Relaxed surfaces of Ti2Sn3O10 (P-421m)

Miller indices refer to the conventional cell with roughly a = 4.7 Å, c = 15.5 Å. A slab's termination, or an adsorbate's site, needn't be the most stable one. Unless it was free, the lattice is the bulk crystal's, which may come from another functional.

A (110) slab (80 O, 24 Sn and 16 Ti atoms), relaxed in r2SCAN:
120
Lattice="6.6378 0 0 0 15.5526 0 0 0 27.298" pbc="T T F"
O 1.659 6.946 7.212
O 1.659 10.177 7.203
O 1.659 0.749 7.328
O 1.659 3.713 7.289
O 1.659 13.403 7.317
Ti 1.659 2.294 8.336
Sn 1.659 5.394 8.438
Sn 1.659 8.566 8.354
Sn 1.659 11.724 8.43
Ti 1.659 14.828 8.356
O 3.718 2.187 8.495
O 6.238 2.187 8.495
O 3.743 5.369 8.472
O 6.214 5.369 8.472
O 3.745 8.582 8.473
O 6.211 8.582 8.473
O 3.756 11.816 8.506
O 6.201 11.816 8.506
O 3.74 14.8 8.577
O 6.217 14.8 8.577
Sn 4.978 3.752 8.798
Sn 4.978 6.977 8.762
Sn 4.978 10.209 8.762
Ti 4.978 0.71 8.915
Ti 4.978 13.364 8.893
O 1.659 3.801 9.821
O 1.659 6.988 9.843
O 1.659 10.152 9.841
O 1.659 0.751 9.899
O 1.659 13.281 9.923
O 4.978 0.763 10.695
O 4.978 6.966 10.746
O 4.978 13.327 10.673
O 4.978 3.761 10.779
O 4.978 10.174 10.752
Ti 1.659 0.714 11.669
Ti 1.659 13.355 11.735
Sn 1.659 3.747 11.841
Sn 1.659 6.976 11.864
Sn 1.659 10.203 11.862
O 0.361 14.8 11.917
O 2.958 14.8 11.917
O 0.322 2.171 11.951
O 2.997 2.171 11.951
O 0.366 5.361 11.977
O 2.953 5.361 11.977
O 0.363 8.581 11.961
O 2.956 8.581 11.961
O 0.379 11.824 11.975
O 2.94 11.824 11.975
Ti 4.978 2.234 12.132
Sn 4.978 5.358 12.093
Sn 4.978 8.571 12.091
Sn 4.978 11.771 12.098
Ti 4.978 14.832 12.183
O 4.978 0.743 13.272
O 4.978 3.709 13.337
O 4.978 13.404 13.317
O 4.978 6.965 13.356
O 4.978 10.174 13.362
O 1.659 6.965 13.942
O 1.659 10.174 13.936
O 1.659 0.743 14.026
O 1.659 3.709 13.961
O 1.659 13.404 13.981
Ti 1.659 14.832 15.115
Ti 1.659 2.234 15.166
Sn 1.659 5.358 15.205
Sn 1.659 8.571 15.207
Sn 1.659 11.771 15.2
O 3.641 2.171 15.347
O 6.316 2.171 15.347
O 3.685 5.361 15.321
O 6.272 5.361 15.321
O 3.682 8.581 15.337
O 6.275 8.581 15.337
O 3.698 11.824 15.323
O 6.259 11.824 15.323
Sn 4.978 6.976 15.434
Sn 4.978 10.203 15.436
O 3.68 14.8 15.381
O 6.276 14.8 15.381
Sn 4.978 3.747 15.457
Ti 4.978 0.714 15.629
Ti 4.978 13.355 15.563
O 1.659 3.761 16.519
O 1.659 10.174 16.546
O 1.659 0.763 16.603
O 1.659 6.966 16.552
O 1.659 13.327 16.625
O 4.978 0.751 17.399
O 4.978 13.281 17.375
O 4.978 3.801 17.477
O 4.978 6.988 17.455
O 4.978 10.152 17.457
Ti 1.659 0.71 18.383
Ti 1.659 13.364 18.405
Sn 1.659 3.752 18.5
Sn 1.659 6.977 18.536
Sn 1.659 10.209 18.536
O 0.421 14.8 18.721
O 2.898 14.8 18.721
O 0.399 2.187 18.803
O 2.919 2.187 18.803
O 0.424 5.369 18.826
O 2.895 5.369 18.826
O 0.427 8.582 18.825
O 2.892 8.582 18.825
O 0.437 11.816 18.792
O 2.882 11.816 18.792
Sn 4.978 5.394 18.86
Sn 4.978 8.566 18.944
Sn 4.978 11.724 18.868
Ti 4.978 14.828 18.942
Ti 4.978 2.294 18.962
O 4.978 0.749 19.97
O 4.978 3.713 20.009
O 4.978 13.403 19.981
O 4.978 6.946 20.086
O 4.978 10.177 20.095

A (100) slab (60 O, 18 Sn and 12 Ti atoms), relaxed in r2SCAN:
90
Lattice="4.6936 0 0 0 15.5526 0 0 0 28.3017" pbc="T T F"
O 3.032 5.381 7.178
O 3.02 8.619 7.161
O 2.969 2.163 7.304
O 3.069 11.853 7.326
O 3.058 14.803 7.365
Sn 2.426 6.998 8.178
Sn 2.4 10.183 8.242
Ti 2.577 0.718 8.336
Sn 2.416 3.821 8.274
Ti 2.579 13.297 8.306
O 1.301 8.562 9.042
O 1.305 5.404 9.058
O 1.327 11.762 9.054
O 1.357 14.821 9.146
O 1.306 2.262 9.153
O 3.797 0.763 9.721
O 3.724 6.973 9.722
O 3.732 10.17 9.747
O 3.766 13.361 9.701
O 3.759 3.752 9.765
Ti 0.116 2.231 10.588
Sn 0.003 5.368 10.616
Sn 0.005 8.567 10.607
Sn 0.037 11.774 10.617
Ti 0.233 14.837 10.592
O 0.963 0.766 11.495
O 0.931 3.744 11.51
O 0.941 6.969 11.505
O 0.953 10.166 11.504
O 0.98 13.377 11.52
O 3.309 2.174 12.067
O 3.285 5.37 12.079
O 3.29 8.58 12.076
O 3.287 11.827 12.078
O 3.288 14.812 12.088
Ti 2.538 0.717 12.977
Sn 2.372 3.758 12.987
Sn 2.358 6.978 12.977
Sn 2.366 10.202 12.967
Ti 2.449 13.356 13.019
O 1.46 11.83 13.849
O 1.425 2.173 13.911
O 1.44 5.365 13.878
O 1.439 8.588 13.872
O 1.465 14.808 13.881
O 3.812 0.744 14.421
O 3.786 6.965 14.429
O 3.787 10.188 14.424
O 3.772 13.38 14.391
O 3.807 3.723 14.453
Ti 0.102 2.197 15.282
Sn 0.019 5.35 15.335
Sn 0.011 8.574 15.325
Sn 0.026 11.794 15.315
Ti 0.191 14.836 15.325
O 0.942 0.74 16.214
O 0.94 3.726 16.224
O 0.943 6.973 16.225
O 0.939 10.183 16.223
O 0.962 13.379 16.235
O 3.327 2.175 16.782
O 3.299 5.387 16.798
O 3.288 8.583 16.797
O 3.278 11.809 16.792
O 3.31 14.786 16.807
Ti 2.579 0.716 17.71
Sn 2.383 3.778 17.685
Sn 2.352 6.986 17.695
Sn 2.35 10.185 17.686
Ti 2.462 13.322 17.714
O 1.412 11.801 18.537
O 1.419 2.192 18.6
O 1.385 5.383 18.555
O 1.377 8.58 18.58
O 1.45 14.789 18.581
O 3.653 13.291 19.148
O 3.704 0.732 19.155
O 3.674 3.791 19.248
O 3.652 10.148 19.244
O 3.647 6.99 19.26
Ti 0.233 2.256 19.996
Sn 0.07 11.731 20.028
Ti 0.23 14.834 19.966
Sn 0.053 5.37 20.06
Sn 0.079 8.554 20.123
O 0.711 0.75 20.937
O 0.722 3.7 20.976
O 0.623 13.39 20.998
O 0.673 6.933 21.141
O 0.685 10.172 21.124
